Relaxed structures from a DFT study of gaseous Cu(CNMe); name: (methyl isocyanide)copper

They can include metastable forms and fragments. An ion may have rearranged or come apart. Learned potentials proposed many of the starting structures.

The neutral form of Cu(CNMe) (2 C, 1 Cu, 3 H and 1 N atoms, doublet), relaxed in ωB97X-D3(BJ):
7
pbc="F F F"
Cu -1.024 -2.329 2.352
C -0.451 -1.019 1.028
N -0.107 -0.241 0.243
C 0.316 0.717 -0.723
H 1.404 0.778 -0.715
H -0.11 1.689 -0.475
H -0.028 0.406 -1.71

The cation of Cu(CNMe) (2 C, 1 Cu, 3 H and 1 N atoms, charge +1, singlet), relaxed in ωB97X-D3(BJ):
7
pbc="F F F"
Cu -1.003 -2.294 2.319
C -0.446 -1.018 1.029
N -0.109 -0.248 0.251
C 0.314 0.717 -0.724
H 1.401 0.774 -0.703
H -0.125 1.68 -0.467
H -0.032 0.389 -1.704

The anion of Cu(CNMe) (2 C, 1 Cu, 3 H and 1 N atoms, charge -1, singlet), relaxed in ωB97X-D3(BJ):
7
pbc="F F F"
Cu -2.108 2.051 1.828
C 1.633 -1.595 -1.425
N 0.929 -0.907 -0.809
C 0.058 -0.055 -0.048
H 0.207 -0.219 1.018
H 0.263 0.991 -0.271
H -0.982 -0.265 -0.292
